Relaxed crystal structures

CeAl4 (I4/mmm), relaxed in r2SCAN:
{"group": "I4/mmm", "cell": {"a": 4.292, "c": 11.173}, "sites": [["Ce", "2a", 0, 0, 0], ["Al", "4d", 0, 0.5, 0.25], ["Al", "4e", 0, 0, 0.3868]]}
